Relaxed structures from a DFT study of these cases:
- an O vacancy with added F near the interface of amorphous Al2O3 on amorphous In3GaZn2O8
- an O vacancy near the interface of amorphous Al2O3 on amorphous In3GaZn2O8

They can include metastable forms and reference structures, such as a clean host or a free molecule. Learned potentials proposed many of the starting structures, and made any amorphous part.

A periodic cell (Al52FGa10In30O157Zn20, charge +1), relaxed in r2SCAN:
270
Lattice="11 0 0 0 11 0 0 0 26.1985" pbc="T T T"
O 7.536 9.478 0.242
O 0.337 10.069 0.2
In 8.247 3.513 0.405
In 2.563 3.746 0.641
O 5.548 7.166 0.635
Zn 6.926 0.241 0.799
Zn 3.594 0.34 0.758
O 9.228 5.179 1.015
Ga 5.737 5.273 1.053
In 3.467 7.45 1.088
O 1.315 7.728 1.148
In 9.389 9.103 1.082
O 5.978 3.184 1.155
O 3.86 5.213 1.424
In 0.095 6.021 1.41
Zn 0.056 2.416 1.615
O 9.188 2.231 1.718
O 3.273 9.675 1.726
O 3.3 2.029 1.912
Zn 1.337 9.71 1.949
O 1.043 3.978 2.263
O 5.862 0.103 2.435
O 9.445 7.487 2.414
O 0.869 0.789 2.569
O 8.863 10.506 2.591
Zn 8.466 5.717 2.723
In 5.339 2.115 2.801
O 6.529 5.624 2.768
O 3.94 7.263 3.155
Zn 4.134 5.182 3.424
Ga 10.338 0.092 3.515
Ga 2.354 1.528 3.47
Zn 8.88 2.711 3.544
In 4.3 9.453 3.547
O 0.574 6.504 3.614
O 0.252 9.433 3.632
O 7.165 1.958 3.954
O 9.448 4.492 4.022
Ga 10.2 7.73 4.121
O 4.71 3.514 4.229
O 6.154 8.926 4.241
In 7.281 10.692 4.157
O 3.577 0.37 4.276
In 0.656 4.432 4.314
Zn 2.319 7.116 4.273
O 10.035 1.48 4.637
In 6.43 6.882 4.574
O 2.662 5.284 4.833
O 1.777 2.566 4.883
O 8.55 7.117 5.025
O 2.959 8.711 5.211
Zn 1.193 9.482 5.365
In 6.334 2.862 5.649
O 8.841 10.144 5.609
O 6.868 4.971 5.694
O 10.858 8.088 5.905
Zn 4.348 0.48 6.043
O 6.393 0.5 6.029
In 8.971 4.985 6.067
In 3.168 3.852 6.166
O 0.114 4.822 6.317
O 5.177 6.901 6.271
In 9.136 1.018 6.508
Zn 1.173 1.577 6.505
O 4.534 2.346 6.638
O 8.143 2.944 6.802
In 8.888 8.393 6.861
O 1.207 10.645 6.853
Zn 0.405 6.551 7.056
In 3.886 8.225 7.092
Zn 5.879 5.451 7.321
O 10.62 1.93 7.534
O 4.335 10.273 7.607
O 2.126 2.835 7.733
O 9.368 6.413 7.673
O 1.789 7.747 7.865
O 7.17 8.745 8.003
In 6.452 10.767 8.045
O 4.193 4.688 8.085
Ga 0.902 9.45 8.188
O 8.372 0.554 8.474
In 3.999 2.53 8.712
O 10.162 9.121 8.786
In 7.811 2.779 8.899
O 5.963 1.714 8.982
O 6.842 4.839 8.96
In 0.383 2.999 9.072
O 4.369 7.969 9.2
Zn 8.666 5.605 9.279
O 9.49 3.875 9.784
Zn 2.281 7.517 9.812
O 1.779 9.656 9.811
In 3.904 10.074 9.784
In 6.544 8.088 9.871
O 3.262 1.058 9.998
In 4.828 5.23 10.036
In 9.265 0.128 10.29
Ga 10.142 8.053 10.343
O 6.023 10.111 10.265
O 10.872 1.376 10.441
O 1.774 3.688 10.439
O 8.496 7.179 10.472
O 0.533 6.918 10.627
Zn 1.508 0.439 10.665
O 4.594 3.288 10.753
Zn 5.985 1.821 10.982
O 7.984 1.77 10.957
O 3.196 6.291 11.045
O 5.996 6.503 11.22
Ga 2.99 2.759 11.614
O 9.853 9.499 11.56
In 1.436 5.297 11.768
In 9.309 3.077 11.928
O 3.628 9.422 11.918
Zn 7.839 6.371 12.224
O 2.13 1.274 12.349
Zn 5.472 10.303 12.332
In 4.446 7.419 12.367
O 5.303 1.138 12.626
O 10.764 4.395 12.652
O 7.889 4.509 12.726
O 6.135 8.609 12.803
O 2.816 4.093 12.899
O 10.039 1.495 13.29
Ga 9.895 8.889 13.33
Ga 0.853 1.401 13.622
O 8.596 7.578 13.574
In 2.418 9.415 13.617
O 0.576 8.224 13.759
O 3.298 7.502 14.03
Ga 5.998 1.654 14.235
O 5.559 3.52 14.281
Al 7.273 4.062 14.316
Al 0.011 4.224 14.372
O 7.715 2.334 14.533
Zn 3.784 4.165 14.505
In 7.086 8.732 14.608
O 1.247 10.867 14.552
O 0.905 2.788 14.811
O 1.14 5.494 14.764
O 9.384 9.934 14.809
O 6.371 10.753 14.792
Al 0.719 7.146 15.155
In 9.212 1.087 15.255
O 9.533 4.409 15.332
O 7.194 5.512 15.437
O 3.099 9.419 15.68
O 3.984 5.771 15.863
O 10.11 7.271 15.931
Al 3.638 7.665 15.863
O 5.609 7.708 15.907
Al 8.889 5.942 16.012
F 5.313 1.524 16.184
O 2.862 3.584 16.293
Al 9.705 9.007 16.347
Al 1.828 10.507 16.253
Al 2.087 5.271 16.409
Al 5.693 5.921 16.423
Al 6.245 0.094 16.524
O 1.903 7.094 16.464
Al 1.192 2.606 16.603
O 7.997 8.591 16.61
O 10.375 2.043 16.784
O 7.94 0.401 16.897
O 2.074 1.114 16.867
O 0.273 9.719 16.916
O 0.571 4.337 17.119
Al 9.731 3.66 17.294
O 5.467 9.833 17.427
O 5.566 4.384 17.461
Al 6.503 8.294 17.517
O 8.859 5.25 17.649
Al 3.948 3.77 17.686
O 7.968 2.969 17.765
O 3.929 7.73 17.87
O 6.646 6.506 17.96
Al 7.217 4.531 18.152
O 2.578 10.237 18.202
O 2.685 5.148 18.3
Al 7.907 1.341 18.388
Al 4.061 9.384 18.377
O 4.064 2.308 18.602
Al 2.505 1.124 18.71
O 1.386 2.573 18.721
Al 0.828 9.627 18.66
Al 2.682 6.91 18.824
Al 1.043 4.357 19.031
O 6.382 0.702 19.078
O 1.337 8.005 19.141
O 10.165 3.526 19.154
O 6.824 8.611 19.265
O 10.142 9.13 19.257
O 9.28 0.944 19.421
O 0.087 5.795 19.427
O 0.771 0.235 19.521
Al 10.839 1.88 19.502
Al 7.217 6.881 19.711
O 7.472 4.802 19.895
Al 9.423 5.081 19.895
Al 10.667 7.475 19.897
Al 5.029 1.637 19.975
O 8.935 6.855 20.016
O 4.498 9.381 20.145
Al 6.336 10.044 20.3
Al 9.441 10.38 20.258
O 3.33 0.87 20.365
O 3.405 6.759 20.449
O 1.845 4.299 20.825
O 5.915 6.451 20.868
O 5.902 2.891 20.976
O 7.931 10.268 21.067
O 0.433 1.933 21.23
Al 6.125 4.694 21.326
Al 4.779 7.793 21.259
Al 0.925 0.217 21.45
O 5.546 0.428 21.353
O 2.049 9.844 21.534
Al 3.764 10.507 21.474
O 9.815 4.684 21.593
Al 2.911 5.516 21.587
O 0.106 7.481 21.617
O 10.384 10.43 21.724
O 6.112 8.841 21.96
Al 1.356 3.123 22.056
O 4.334 4.621 22.188
Al 6.489 1.72 22.306
Al 1.659 8.177 22.375
Al 0.063 5.791 22.497
O 3.58 8.242 22.558
O 8.153 2.318 22.681
O 1.841 6.308 22.744
Al 7.511 9.607 22.653
O 7.162 4.887 22.833
O 2.75 2.442 22.978
Al 8.807 4.13 22.957
O 0.605 4.061 23.302
O 3.955 10.926 23.276
O 0.996 0.451 23.407
Al 10.407 10.009 23.419
Al 4.118 3.445 23.506
O 8.932 8.915 23.461
O 6.982 0.108 23.554
O 5.561 2.425 23.682
O 9.777 5.903 23.751
Al 2.63 0.889 23.861
O 0.708 8.825 23.852
O 4.956 6.418 24.114
Al 6.515 5.764 24.249
Al 4.098 7.892 24.197
Al 8.538 1.541 24.256
Al 5.377 10.797 24.344
Al 9.199 7.393 24.413
O 9.81 0.334 24.555
O 9.324 3.372 24.591
O 7.509 7.122 24.847
O 5.336 9.091 24.809
Al 0.059 3.848 24.946
Al 0.512 0.606 25.348
O 3.978 3.397 25.292
O 2.771 8.037 25.331
O 2.332 0.621 25.537
O 7.441 1.792 25.646
Al 5.662 2.595 25.586
O 6.568 4.603 25.586
Al 0.98 8.412 25.616
O 5.164 0.766 25.821
O 10.223 7.774 25.793
Al 6.503 8.217 25.83
O 0.438 2.33 25.851
O 1.001 4.952 25.954

A periodic cell (Al52FGa10In30O157Zn20, net moment 1 μB), relaxed in r2SCAN:
270
Lattice="11 0 0 0 11 0 0 0 26.1985" pbc="T T T"
O 0.34 10.055 0.207
O 7.545 9.461 0.254
In 8.211 3.527 0.401
O 5.42 7.115 0.365
In 2.544 3.706 0.63
Zn 6.959 0.246 0.792
Zn 3.626 0.315 0.754
O 9.178 5.209 0.952
Ga 5.691 5.269 0.977
O 6.013 3.222 1.1
In 3.421 7.432 1.115
In 9.405 9.102 1.1
O 1.293 7.719 1.155
O 3.831 5.195 1.392
In 0.07 6.003 1.425
Zn 0.042 2.372 1.638
O 9.172 2.237 1.68
O 3.271 9.652 1.718
O 3.291 2.012 1.884
Zn 1.338 9.728 1.97
O 1.019 3.949 2.254
O 5.851 0.121 2.382
O 9.443 7.471 2.399
O 0.862 0.766 2.582
O 6.5 5.703 2.65
O 8.856 10.529 2.563
In 5.348 2.125 2.748
Zn 8.435 5.721 2.695
O 3.942 7.242 3.148
Zn 4.131 5.171 3.409
Ga 2.349 1.533 3.473
Zn 8.869 2.717 3.519
Ga 10.311 0.067 3.558
O 0.565 6.483 3.596
O 0.232 9.414 3.624
In 4.268 9.444 3.566
O 7.16 1.96 3.919
O 9.422 4.507 3.98
Ga 10.194 7.706 4.112
In 7.255 10.705 4.135
O 4.726 3.507 4.157
O 6.152 8.924 4.17
O 3.557 0.358 4.261
In 0.639 4.405 4.305
Zn 2.305 7.093 4.283
In 6.41 6.884 4.549
O 10.046 1.52 4.608
O 2.652 5.261 4.801
O 1.773 2.563 4.893
O 8.534 7.123 4.996
O 2.923 8.699 5.194
Zn 1.166 9.481 5.375
O 8.868 10.178 5.536
In 6.297 2.867 5.612
O 6.843 4.984 5.646
O 10.845 8.075 5.891
Zn 4.308 0.5 6.037
O 6.347 0.499 5.983
In 8.946 4.984 6.048
In 3.107 3.906 6.228
O 5.125 6.887 6.218
O 0.096 4.83 6.288
In 9.151 1.05 6.48
Zn 1.16 1.591 6.539
O 4.491 2.375 6.603
O 8.114 2.956 6.75
In 8.882 8.407 6.819
O 1.147 10.65 6.859
Zn 0.367 6.544 7.078
In 3.85 8.201 7.085
Zn 5.859 5.465 7.297
O 10.596 1.988 7.542
O 4.306 10.256 7.576
O 9.345 6.416 7.654
O 2.1 2.839 7.767
O 1.751 7.743 7.876
O 7.146 8.743 7.913
In 6.429 10.763 8.001
O 4.16 4.708 8.067
Ga 0.878 9.453 8.206
O 8.35 0.554 8.405
In 3.993 2.535 8.701
O 10.129 9.139 8.801
O 5.952 1.71 8.938
In 7.797 2.779 8.855
O 6.802 4.87 8.936
In 0.364 3.019 9.133
O 4.372 7.924 9.165
Zn 8.65 5.59 9.27
In 3.888 10.043 9.75
O 9.435 3.852 9.759
Zn 2.213 7.498 9.834
In 6.543 8.036 9.776
O 1.765 9.641 9.822
O 3.272 1.034 9.962
In 4.77 5.28 10.032
In 9.277 0.077 10.198
O 6.022 10.06 10.207
O 10.871 1.338 10.42
O 1.788 3.776 10.443
Ga 10.105 8.045 10.36
O 8.466 7.162 10.46
Zn 1.527 0.447 10.674
O 4.597 3.302 10.72
O 0.48 6.901 10.653
O 7.965 1.694 10.916
Zn 5.971 1.84 10.935
O 3.167 6.339 11.076
O 5.981 6.537 11.239
Ga 2.975 2.827 11.588
O 9.799 9.491 11.554
In 9.225 2.963 11.942
In 1.399 5.354 11.902
O 3.647 9.463 11.908
Zn 5.526 10.291 12.201
O 2.161 1.323 12.333
Zn 7.808 6.402 12.252
In 4.46 7.471 12.367
O 10.802 4.059 12.53
O 5.416 1.108 12.6
O 7.865 4.513 12.725
O 2.914 4.139 12.879
O 6.131 8.676 12.925
O 10.095 1.417 13.347
Ga 9.877 8.913 13.326
Ga 0.91 1.471 13.634
O 8.583 7.594 13.612
In 2.48 9.504 13.651
O 0.607 8.427 13.762
O 3.34 7.565 14.038
O 0.927 5.707 14.07
Ga 6.108 1.583 14.203
Al 7.268 4.051 14.311
Al 0.03 4.237 14.252
O 5.571 3.43 14.4
O 7.797 2.341 14.48
Zn 3.812 4.227 14.482
O 1.364 10.982 14.618
In 7.098 8.874 14.697
O 1.032 2.896 14.798
O 9.335 9.93 14.827
Al 0.761 7.146 14.985
O 6.322 10.905 15.069
In 9.292 1.097 15.285
O 9.642 4.458 15.322
O 7.237 5.511 15.407
O 3.108 9.415 15.751
O 4.051 5.772 15.883
Al 8.945 6.01 15.931
O 10.19 7.306 15.861
Al 3.644 7.664 15.864
O 5.63 7.71 15.959
O 1.928 6.951 16.266
Al 9.749 9 16.345
Al 1.866 10.54 16.312
F 5.168 1.63 16.359
O 3.023 3.569 16.355
Al 5.743 5.888 16.416
Al 1.29 2.653 16.59
Al 2.386 5.275 16.736
O 8.047 8.527 16.663
O 10.493 2.098 16.77
Al 6.311 0.247 16.871
O 8.114 0.384 16.929
O 2.141 1.153 16.931
O 0.297 9.742 16.953
O 0.728 4.38 17.076
Al 4.466 3.036 17.212
Al 9.863 3.763 17.208
O 5.715 4.239 17.324
Al 6.514 8.257 17.534
O 5.523 9.829 17.524
O 8.142 3.038 17.582
O 8.942 5.343 17.587
O 3.886 7.732 17.921
Al 7.333 4.546 18.049
O 6.633 6.418 17.964
Al 8.077 1.471 18.314
O 2.586 10.245 18.252
Al 4.079 9.386 18.412
O 2.602 5.338 18.503
O 6.386 1.065 18.64
O 4.042 2.205 18.649
Al 0.856 9.621 18.7
Al 2.503 1.132 18.805
O 1.418 2.61 18.811
O 10.187 3.556 19.108
Al 1.121 4.412 19.08
Al 2.788 6.977 19.085
O 1.374 8.012 19.245
O 6.802 8.487 19.289
O 10.172 9.123 19.29
O 0.762 0.262 19.534
O 9.278 0.99 19.494
Al 10.857 1.929 19.508
O 0.076 5.794 19.479
Al 7.223 6.786 19.705
O 7.53 4.722 19.829
Al 5.1 1.554 19.933
Al 9.456 5.061 19.909
Al 10.662 7.463 19.935
O 8.928 6.824 20.059
O 4.496 9.374 20.164
Al 9.427 10.376 20.252
O 3.361 0.79 20.462
Al 6.279 9.71 20.484
O 3.491 6.752 20.707
O 1.81 4.31 20.919
O 5.989 6.335 20.907
O 5.925 2.842 20.963
O 7.95 10.04 21.033
O 5.824 0.387 21.145
O 0.381 1.941 21.261
Al 6.205 4.59 21.272
Al 0.865 0.228 21.444
O 1.885 9.781 21.485
Al 3.612 10.276 21.471
O 9.839 4.644 21.609
Al 2.904 5.444 21.705
O 0.083 7.439 21.666
Al 4.892 7.461 21.771
O 10.312 10.477 21.756
Al 1.317 3.101 22.096
O 6.149 8.748 22.07
Al 6.573 1.657 22.237
O 4.341 4.545 22.26
Al 1.616 8.156 22.404
Al 0.069 5.763 22.522
O 3.527 8.464 22.603
O 8.196 2.314 22.681
Al 7.586 9.567 22.687
O 7.181 4.843 22.808
O 1.852 6.321 22.827
O 2.703 2.388 22.983
Al 8.835 4.132 22.982
O 4.008 10.955 23.174
O 0.608 4.06 23.347
O 0.99 0.404 23.395
Al 10.434 10.025 23.441
O 7.037 0.085 23.512
Al 4.123 3.299 23.471
O 8.98 8.904 23.517
O 5.563 2.275 23.636
O 5.055 6.722 23.56
Al 2.635 0.819 23.817
O 9.743 5.869 23.755
O 0.709 8.819 23.881
Al 6.467 5.814 24.12
Al 4.079 8.059 24.231
Al 8.582 1.56 24.261
Al 5.409 10.9 24.29
Al 9.195 7.363 24.436
O 9.836 0.346 24.587
O 9.344 3.351 24.616
O 7.469 7.137 24.792
O 5.337 9.194 24.824
Al 0.069 3.829 24.986
O 3.975 3.353 25.25
O 2.762 8.005 25.345
Al 0.545 0.585 25.37
O 6.417 4.638 25.444
O 2.366 0.531 25.496
Al 5.666 2.596 25.549
O 7.441 1.804 25.613
Al 0.964 8.394 25.637
O 5.175 0.788 25.812
O 10.215 7.747 25.807
Al 6.499 8.254 25.798
O 0.511 2.313 25.866
O 0.994 4.956 25.97

A periodic cell (Al52FGa10In30O157Zn20, charge +1), relaxed in r2SCAN:
270
Lattice="11 0 0 0 11 0 0 0 26.1985" pbc="T T T"
O 0.336 10.048 0.216
O 7.542 9.453 0.265
In 8.226 3.513 0.39
O 5.431 7.108 0.379
In 2.546 3.703 0.624
Zn 3.618 0.31 0.747
Zn 6.933 0.231 0.781
O 9.178 5.195 0.967
Ga 5.699 5.263 0.979
O 6.02 3.221 1.108
In 3.43 7.425 1.112
In 9.405 9.1 1.094
O 1.302 7.715 1.159
O 3.837 5.186 1.399
In 0.066 6.009 1.409
Zn 0.049 2.374 1.629
O 9.181 2.229 1.685
O 3.276 9.65 1.722
O 3.301 2.007 1.89
Zn 1.342 9.718 1.966
O 1.029 3.943 2.257
O 5.854 0.109 2.4
O 9.446 7.468 2.399
O 0.871 0.768 2.581
O 8.863 10.513 2.578
In 5.357 2.121 2.747
O 6.502 5.698 2.665
Zn 8.439 5.713 2.7
O 3.952 7.239 3.148
Zn 4.13 5.158 3.406
Ga 10.326 0.071 3.542
Ga 2.356 1.531 3.473
Zn 8.876 2.708 3.518
O 0.569 6.481 3.596
O 0.242 9.414 3.627
In 4.278 9.444 3.559
O 7.166 1.953 3.923
O 9.427 4.496 3.987
Ga 10.197 7.707 4.109
In 7.266 10.698 4.138
O 4.727 3.495 4.165
O 6.151 8.923 4.195
O 3.549 0.346 4.271
In 0.644 4.406 4.298
Zn 2.31 7.088 4.266
In 6.414 6.879 4.543
O 10.045 1.504 4.614
O 2.659 5.258 4.806
O 1.774 2.558 4.893
O 8.536 7.118 4.995
O 2.927 8.689 5.191
Zn 1.174 9.478 5.371
In 6.301 2.857 5.614
O 6.851 4.973 5.644
O 8.856 10.168 5.56
O 10.844 8.075 5.889
Zn 4.316 0.488 6.036
O 6.355 0.498 5.989
In 8.952 4.975 6.046
In 3.109 3.889 6.219
O 5.13 6.868 6.208
O 0.102 4.828 6.283
In 9.154 1.04 6.487
Zn 1.153 1.593 6.539
O 4.494 2.364 6.605
O 8.112 2.946 6.756
In 8.884 8.396 6.82
O 1.144 10.65 6.854
Zn 0.372 6.542 7.063
In 3.859 8.185 7.068
Zn 5.863 5.448 7.289
O 10.591 2.006 7.535
O 4.322 10.232 7.562
O 9.346 6.405 7.651
O 2.102 2.834 7.767
O 1.758 7.738 7.861
O 7.15 8.731 7.913
In 6.438 10.754 8.001
O 4.162 4.7 8.056
Ga 0.881 9.45 8.196
O 8.358 0.541 8.414
In 3.993 2.523 8.698
O 10.134 9.126 8.782
O 5.963 1.71 8.933
In 7.804 2.775 8.86
O 6.801 4.871 8.931
In 0.365 3.013 9.141
O 4.393 7.898 9.141
Zn 8.654 5.581 9.27
In 3.899 10.008 9.736
O 9.433 3.845 9.757
Zn 2.189 7.497 9.825
In 6.544 8.026 9.771
O 1.772 9.619 9.81
O 3.302 0.992 9.925
In 4.75 5.281 10.019
In 9.29 0.09 10.206
O 6.027 10.047 10.197
Ga 10.091 8.048 10.347
O 10.91 1.307 10.388
O 1.784 3.793 10.438
O 8.455 7.161 10.445
O 0.457 6.895 10.634
Zn 1.572 0.444 10.665
O 4.585 3.299 10.706
O 7.97 1.694 10.913
Zn 5.959 1.819 10.92
O 3.151 6.347 11.054
O 5.967 6.533 11.22
O 9.783 9.495 11.534
Ga 2.972 2.871 11.605
In 1.379 5.37 11.901
O 3.644 9.453 11.894
In 9.193 2.962 11.984
Zn 5.515 10.28 12.207
O 2.175 1.353 12.316
Zn 7.799 6.415 12.252
In 4.451 7.457 12.363
O 10.798 4.042 12.521
O 5.422 1.099 12.586
O 7.848 4.528 12.715
O 2.93 4.191 12.876
O 6.123 8.662 12.914
O 10.102 1.399 13.327
Ga 9.873 8.928 13.319
Ga 0.917 1.475 13.621
O 8.576 7.614 13.586
In 2.482 9.495 13.648
O 0.602 8.431 13.741
O 0.898 5.721 14.04
O 3.333 7.555 14.029
Ga 6.11 1.582 14.192
Al 0.025 4.238 14.245
Al 7.263 4.057 14.307
O 7.81 2.344 14.424
O 5.571 3.422 14.392
Zn 3.813 4.229 14.495
O 1.378 10.987 14.599
In 7.089 8.872 14.693
O 1.039 2.902 14.781
O 9.334 9.936 14.818
Al 0.75 7.151 14.972
O 6.318 10.907 15.057
In 9.29 1.099 15.274
O 9.632 4.455 15.308
O 7.234 5.518 15.396
O 3.103 9.409 15.738
O 10.179 7.31 15.844
O 4.05 5.774 15.883
Al 8.942 6.006 15.929
Al 3.64 7.66 15.863
O 5.628 7.711 15.952
O 1.92 6.944 16.248
O 3.024 3.57 16.349
Al 9.744 9.004 16.339
Al 1.867 10.54 16.304
F 5.171 1.633 16.353
Al 5.742 5.89 16.417
Al 1.289 2.653 16.579
O 10.492 2.099 16.747
Al 2.381 5.274 16.736
O 8.041 8.534 16.652
Al 6.305 0.247 16.866
O 8.107 0.391 16.914
O 2.14 1.153 16.92
O 0.296 9.741 16.94
O 0.725 4.379 17.064
Al 4.466 3.036 17.21
Al 9.862 3.758 17.206
O 5.716 4.239 17.317
Al 6.513 8.259 17.531
O 5.518 9.827 17.515
O 8.14 3.035 17.573
O 8.941 5.338 17.581
O 3.879 7.731 17.913
Al 7.332 4.543 18.047
O 6.633 6.42 17.959
O 2.584 10.243 18.239
Al 8.074 1.468 18.309
Al 4.077 9.385 18.409
O 2.598 5.337 18.5
O 6.384 1.059 18.638
O 4.04 2.202 18.645
Al 0.854 9.617 18.691
Al 2.502 1.129 18.798
O 1.414 2.607 18.802
O 10.184 3.551 19.103
Al 1.122 4.407 19.082
Al 2.789 6.974 19.086
O 1.375 8.011 19.242
O 6.802 8.488 19.285
O 10.17 9.118 19.281
O 0.763 0.257 19.528
O 9.278 0.984 19.484
Al 10.856 1.925 19.507
O 0.076 5.788 19.48
Al 7.224 6.787 19.702
O 7.53 4.717 19.826
Al 5.096 1.551 19.93
Al 9.456 5.057 19.911
Al 10.662 7.459 19.933
O 8.928 6.82 20.056
O 4.496 9.373 20.159
Al 9.425 10.37 20.246
O 3.361 0.786 20.457
Al 6.279 9.709 20.483
O 3.494 6.745 20.705
O 1.815 4.303 20.916
O 5.995 6.332 20.909
O 5.922 2.841 20.961
O 7.949 10.039 21.033
O 5.821 0.384 21.148
O 0.382 1.935 21.258
Al 6.209 4.588 21.27
Al 0.864 0.222 21.436
O 1.888 9.78 21.489
Al 3.615 10.274 21.467
O 9.839 4.638 21.61
Al 2.906 5.439 21.705
O 0.083 7.436 21.665
Al 4.895 7.456 21.772
O 10.312 10.47 21.751
Al 1.321 3.094 22.092
O 6.148 8.748 22.072
Al 6.57 1.659 22.231
O 4.342 4.542 22.267
Al 1.617 8.15 22.401
Al 0.07 5.758 22.52
O 3.528 8.456 22.602
O 8.194 2.306 22.68
Al 7.59 9.56 22.685
O 7.183 4.833 22.809
O 1.853 6.316 22.826
O 2.704 2.378 22.986
Al 8.836 4.117 22.981
O 4.009 10.947 23.177
O 0.613 4.052 23.345
O 0.983 0.397 23.4
Al 10.437 10.018 23.436
O 7.048 0.081 23.522
Al 4.123 3.291 23.472
O 8.983 8.896 23.52
O 5.562 2.265 23.642
O 5.062 6.721 23.567
Al 2.631 0.807 23.815
O 9.753 5.859 23.762
O 0.711 8.813 23.884
Al 6.472 5.806 24.12
Al 4.082 8.059 24.228
Al 8.564 1.53 24.254
Al 5.411 10.898 24.289
Al 9.202 7.355 24.435
O 9.832 0.333 24.593
O 9.345 3.34 24.618
O 7.476 7.127 24.799
O 5.34 9.191 24.83
Al 0.07 3.823 24.979
O 3.977 3.346 25.256
O 2.769 8.002 25.35
Al 0.54 0.579 25.365
O 6.422 4.63 25.449
O 2.362 0.518 25.495
O 7.44 1.796 25.619
Al 5.67 2.595 25.55
Al 0.969 8.388 25.635
O 5.178 0.781 25.821
O 10.221 7.733 25.816
Al 6.502 8.245 25.796
O 0.52 2.309 25.866
O 0.992 4.948 25.973
